Relaxed surfaces of MgCd4O5 (I-4)

Miller indices refer to the conventional cell with roughly a = 8.0 Å, c = 5.0 Å. A slab's termination, or an adsorbate's site, needn't be the most stable one. Unless it was free, the lattice is the bulk crystal's, which may come from another functional.

A (210) slab (24 Cd, 6 Mg and 30 O atoms), relaxed in r2SCAN:
60
Lattice="4.9807 0 0 0 17.5088 0 0 0 23.4104" pbc="T T F"
O 3.69 0.019 7.208
O 3.745 13.984 7.212
O 3.524 7.117 7.346
O 3.562 10.307 7.432
Cd 2.655 1.797 7.529
O 3.83 3.517 7.485
Cd 2.74 12.199 7.505
Cd 2.662 15.741 7.479
Cd 2.682 5.24 7.562
Mg 2.597 8.717 7.626
Cd 4.958 0.009 8.99
Cd 4.958 6.966 8.979
O 1.295 8.708 9.039
Cd 4.964 14.043 9.038
O 1.113 1.875 9.059
Mg 4.979 3.492 9.059
O 1.117 5.103 9.094
Cd 4.954 10.454 9.093
O 1.216 12.249 9.08
O 1.307 15.786 9.18
O 3.832 3.477 10.683
Cd 2.478 1.745 10.81
Cd 2.461 5.203 10.848
O 3.712 7.002 10.82
O 3.584 14.14 10.78
Mg 2.452 15.756 10.803
O 3.595 17.363 10.756
Cd 2.452 8.793 10.933
Cd 2.458 12.254 10.909
O 3.812 10.525 10.999
O 1.322 15.739 12.412
Cd 4.949 14.009 12.501
Cd 4.943 17.47 12.478
O 1.222 1.752 12.591
Cd 4.951 3.551 12.562
Cd 4.968 7.009 12.6
Mg 4.942 10.507 12.608
O 1.094 12.123 12.631
O 1.341 5.277 12.728
O 1.105 8.9 12.655
O 3.797 10.477 14.23
O 3.607 3.651 14.316
O 3.706 14.015 14.33
Cd 2.464 15.809 14.318
O 3.785 0.046 14.371
Cd 2.468 1.788 14.432
Mg 2.489 5.262 14.352
O 3.604 6.879 14.351
Cd 2.467 8.745 14.42
Cd 2.474 12.22 14.372
Mg 0.107 0.037 15.784
Cd 0.191 3.514 15.849
O 1.339 5.238 15.926
Cd 0.164 6.957 15.882
Cd 0.171 10.522 15.932
Cd 0.25 14.064 15.906
O 1.072 15.956 15.979
O 1.034 1.638 16.064
O 1.2 8.735 16.202
O 1.255 12.279 16.199

A (132) slab (24 Cd, 6 Mg and 30 O atoms), relaxed in r2SCAN with the first 20 atoms held:
60
Lattice="6.071 0 0 -1.9849 14.3232 0 0 0 23.4562" pbc="T T F"
O 4.125 3.483 10.702
O 2.014 0.7 10.84
Cd 2.012 2.892 10.822
Cd 0.049 8.57 10.811
O 2.061 9.471 10.84
Mg 2.043 11.442 10.84
O 3.897 12.11 10.82
Cd 4.067 5.68 10.871
Cd 4.029 14.303 10.856
O 0.074 6.381 10.999
O 1.118 12.085 12.458
Cd 5.098 2.849 12.567
O 1.039 3.75 12.596
Mg 1.022 5.721 12.596
O 2.876 6.389 12.576
Cd 3.008 8.582 12.612
O -0.992 9.302 12.596
Cd -0.994 11.494 12.578
Cd 1.06 14.282 12.627
O 5.124 0.66 12.754
O 2.044 0.652 7.216
O 1.798 9.251 7.336
O 4.051 12.172 7.289
O -0.025 6.633 7.361
O 4.083 3.49 7.504
Cd 4.308 5.538 7.496
Cd 2.206 11.262 7.52
Cd -1.874 14.24 7.498
Cd 2.157 2.708 7.553
Mg 0.102 8.491 7.552
Cd 3.009 8.578 9.026
O -0.976 9.246 8.955
Cd 1.068 14.275 9.022
O 5.047 0.87 9.081
Mg 5.05 2.832 9.07
O 0.818 3.527 9.05
Cd 0.987 5.718 9.067
O 3.045 6.404 9.071
Cd -0.975 11.439 9.074
O 1.102 12.106 9.234
O 0.106 6.36 14.223
O 1.842 0.673 14.353
Cd 2.003 2.857 14.387
O 4.05 3.593 14.369
Cd 4.079 5.783 14.369
Cd 0.012 8.538 14.425
Cd 2.089 11.476 14.362
O 4.097 12.356 14.352
Mg 4.081 14.316 14.374
O 2.067 9.296 14.496
O 5.092 0.653 15.932
Cd 5.272 2.719 15.942
Cd 1.291 5.617 15.924
Mg 3.166 8.542 15.878
Cd -0.844 11.323 15.919
Cd 1.179 14.209 15.897
O 3.054 6.683 16.068
O -1.201 9.292 16.065
O 1.062 3.586 16.245
O 1.045 12.147 16.168

A (211) slab (16 Cd, 4 Mg and 20 O atoms), relaxed in r2SCAN with the first 15 atoms held:
40
Lattice="6.071 0 0 3.0064 8.7795 0 0 0 25.661" pbc="T T F"
Cd 4.085 0.029 12.022
Cd 0.983 1.8 11.993
Mg 4.028 3.525 12.026
Cd 3.979 7.008 12.018
Cd 7.065 5.264 12.069
O 2.014 0.017 12.742
O 4.975 1.931 12.693
O 2.174 3.508 12.694
O 4.953 5.146 12.661
O 8.038 7.041 12.919
Cd 2.016 0.009 14.934
Cd 5.001 1.753 14.883
Cd 2.042 3.554 14.886
Cd 5.011 5.326 14.857
Mg 8.056 7.05 14.89
O 4.603 0.51 8.223
O 4.567 7.348 8.814
Mg 0.287 0.096 9.066
Cd 3.3 1.833 9.115
Cd 6.668 7.449 9.108
Cd 6.195 3.57 9.47
Cd 3.337 5.75 9.463
O 1.226 1.747 9.663
O 7.282 5.351 9.708
O 4.108 3.7 9.992
O 8.47 7.907 10.488
O 2.924 5.455 15.49
O 9.001 8.667 15.451
O 6.039 3.559 15.571
O 6.195 7.02 15.567
O 2.995 1.795 15.658
Cd 3.333 5.326 17.635
Mg 3.022 1.85 17.682
Cd 5.855 3.076 17.812
Cd 5.941 7.501 17.754
Cd 3.052 8.754 17.793
O 4.097 0.338 18.173
O 1.219 1.724 18.195
O 3.896 3.46 18.22
O 4.077 7.021 18.514

A (110) slab (24 Cd, 6 Mg and 30 O atoms), relaxed in r2SCAN:
60
Lattice="4.9807 0 0 0 11.0735 0 0 0 30.9903" pbc="T T F"
O 3.865 7.912 7.431
Cd 3.405 9.858 7.92
Cd 1.105 7.94 8.064
O 4.038 0.673 8.374
O 1.225 5.91 8.539
Cd 4.001 5.953 8.458
Cd 2.713 2.138 9.039
O 1.423 9.752 9.16
O 3.4 4.09 9.541
Mg 0.185 0.071 9.875
Mg 2.087 5.425 10.22
O 1.173 1.635 10.489
O 3.376 6.887 10.525
Cd 2.542 8.848 10.896
Cd 4.832 3.315 11.054
O 3.899 10.566 11.332
O 1.091 4.934 11.766
Cd 2.47 0.989 12.172
Cd 4.799 6.68 12.15
O 1.19 8.358 12.577
O 3.643 2.716 12.794
Cd 4.914 10.028 13.225
Cd 2.412 4.425 13.427
O 1.3 0.523 13.964
O 3.74 6.078 13.993
Cd 2.399 7.777 14.321
Cd 4.921 2.179 14.49
O 3.558 9.572 14.891
O 1.039 3.973 15.08
Mg 2.43 0 15.495
Mg 4.891 5.537 15.495
O 1.039 7.101 15.91
O 3.558 1.502 16.099
Cd 4.921 8.894 16.5
Cd 2.399 3.297 16.67
O 3.74 4.996 16.997
O 1.3 10.55 17.027
Cd 2.412 6.648 17.563
Cd 4.914 1.045 17.765
O 3.643 8.358 18.196
O 1.19 2.716 18.413
Cd 4.799 4.394 18.84
Cd 2.47 10.085 18.818
O 1.091 6.14 19.224
O 3.899 0.508 19.659
Cd 4.832 7.759 19.936
Cd 2.542 2.225 20.095
O 3.376 4.187 20.465
O 1.173 9.438 20.502
Mg 2.087 5.649 20.771
Mg 0.185 11.002 21.116
O 3.4 6.984 21.45
O 1.423 1.321 21.83
Cd 2.713 8.936 21.952
Cd 4.001 5.12 22.533
O 1.225 5.164 22.451
O 4.038 10.4 22.616
Cd 1.105 3.134 22.926
Cd 3.405 1.216 23.071
O 3.865 3.161 23.559
